Relaxed structures: Im-3m Na(100) on Fm-3m RbI(100)

8 cells of Na(100) on 5 of RbI(100), with [011] along [01-3]; the film is strained by −2.2% and −2.2% in the plane and +3.6% along its normal. The learned potential PET-MAD placed the film on the substrate, for up to three pairs of terminations. DFT then relaxed up to 6 Å on each side of the interface, with the rest of the substrate held and the rest of the film rigid, and the same atoms of each slab alone.

The interface (I25Na48Rb25), relaxed in r2SCAN+rVV10:
98
Lattice="5.1726 10.3452 0 -10.3452 5.1726 0 0 0 43.2" pbc="T T F"
I -2.587 2.59 7.135
I -7.759 7.763 7.135
I -2.587 7.763 7.135
I 2.586 7.763 7.135
I -2.587 12.936 7.135
Rb 0.001 0.005 7.16
Rb -5.171 5.177 7.16
Rb 0.001 5.177 7.16
Rb -5.171 10.35 7.16
Rb 0.001 10.35 7.16
I -0.005 0.002 10.806
Rb -2.576 2.596 10.798
I -5.178 5.175 10.806
I -0.005 5.175 10.806
Rb -7.748 7.769 10.798
Rb -2.576 7.769 10.798
Rb 2.597 7.769 10.798
I -5.178 10.347 10.806
I -0.005 10.347 10.806
Rb -2.576 12.942 10.798
Rb 0 0 14.463
I -2.586 2.586 14.463
Rb -5.173 5.173 14.463
Rb 0 5.173 14.463
I -7.759 7.759 14.463
I -2.586 7.759 14.463
I 2.586 7.759 14.463
Rb -5.173 10.345 14.463
Rb 0 10.345 14.463
I -2.586 12.931 14.463
Rb -2.587 2.572 18.07
I -5.174 5.154 18.117
I 0.004 5.156 18.138
Rb -7.763 7.734 18.112
Rb -2.585 7.737 18.147
Rb 2.589 7.739 18.114
I -5.176 10.317 18.132
I 0.002 10.322 18.116
Rb -2.587 12.905 18.065
I -5.174 15.496 18.086
I -2.59 2.572 21.7
Rb -5.202 5.095 21.737
Rb 0.01 10.332 21.734
I -2.606 12.852 21.688
Rb -5.184 15.47 21.668
Rb 0.023 5.141 21.775
I -7.784 7.648 21.795
I 2.598 7.77 21.802
Rb -5.2 10.272 21.763
I -2.585 7.71 21.887
Na -3.029 3.049 24.892
Na -2.29 12.381 24.88
Na -8.263 6.221 25.025
Na 2.933 9.239 25.001
Na -4.505 7.3 25.207
Na -0.892 8.12 25.155
Na 0.674 4.494 25.716
Na -6.081 10.942 25.656
Na 0.47 10.957 27.146
Na -5.824 4.461 27.159
Na -0.78 1.684 27.332
Na -4.575 13.733 27.309
Na -3.244 9.778 27.428
Na -2.141 5.675 27.452
Na 1.709 7.205 27.642
Na -7.073 8.261 27.665
Na -3.366 3.103 29.64
Na -1.996 12.325 29.637
Na 0.51 4.411 29.688
Na -8.465 5.731 29.712
Na -4.56 7.027 29.729
Na -0.814 8.418 29.719
Na 3.106 9.699 29.721
Na -5.876 11.043 29.68
Na -0.743 1.901 32.093
Na -5.915 4.487 32.093
Na -2.036 5.78 32.093
Na 1.844 7.073 32.093
Na -7.208 8.367 32.093
Na -3.329 9.66 32.093
Na 0.55 10.953 32.093
Na -4.622 13.539 32.093
Na -3.329 3.193 34.233
Na 0.551 4.486 34.233
Na -8.501 5.78 34.233
Na -4.622 7.073 34.233
Na -0.742 8.366 34.233
Na 3.137 9.659 34.233
Na -5.915 10.952 34.233
Na -2.036 12.245 34.233
Na -0.739 1.9 36.472
Na -5.912 4.486 36.472
Na -2.032 5.779 36.472
Na 1.847 7.073 36.472
Na -7.205 8.366 36.472
Na -3.325 9.659 36.472
Na 0.554 10.952 36.472
Na -4.619 13.538 36.472

The strained slab of Im-3m Na(100) alone (Na48), relaxed in r2SCAN+rVV10:
48
Lattice="5.1726 10.3452 0 -10.3452 5.1726 0 0 0 24" pbc="T T F"
Na -3.327 3.194 6.351
Na 0.553 4.487 6.351
Na -8.499 5.78 6.351
Na -4.62 7.073 6.351
Na -0.74 8.366 6.351
Na 3.139 9.659 6.351
Na -5.913 10.953 6.351
Na -2.034 12.246 6.351
Na -0.742 1.901 8.605
Na -5.914 4.488 8.605
Na -2.035 5.781 8.605
Na 1.845 7.074 8.605
Na -7.207 8.367 8.605
Na -3.328 9.66 8.605
Na 0.552 10.953 8.605
Na -4.621 13.54 8.605
Na -3.328 3.195 10.813
Na 0.551 4.488 10.813
Na -8.501 5.781 10.813
Na -4.622 7.074 10.813
Na -0.742 8.367 10.813
Na 3.137 9.66 10.813
Na -5.915 10.953 10.813
Na -2.035 12.246 10.813
Na -0.741 1.903 13.071
Na -5.914 4.489 13.071
Na -2.035 5.782 13.071
Na 1.845 7.075 13.071
Na -7.207 8.368 13.071
Na -3.328 9.662 13.071
Na 0.552 10.955 13.071
Na -4.621 13.541 13.071
Na -3.327 3.195 15.211
Na 0.552 4.488 15.211
Na -8.5 5.781 15.211
Na -4.621 7.074 15.211
Na -0.741 8.368 15.211
Na 3.138 9.661 15.211
Na -5.914 10.954 15.211
Na -2.034 12.247 15.211
Na -0.738 1.902 17.45
Na -5.91 4.488 17.45
Na -2.031 5.781 17.45
Na 1.848 7.074 17.45
Na -7.204 8.368 17.45
Na -3.324 9.661 17.45
Na 0.555 10.954 17.45
Na -4.617 13.54 17.45
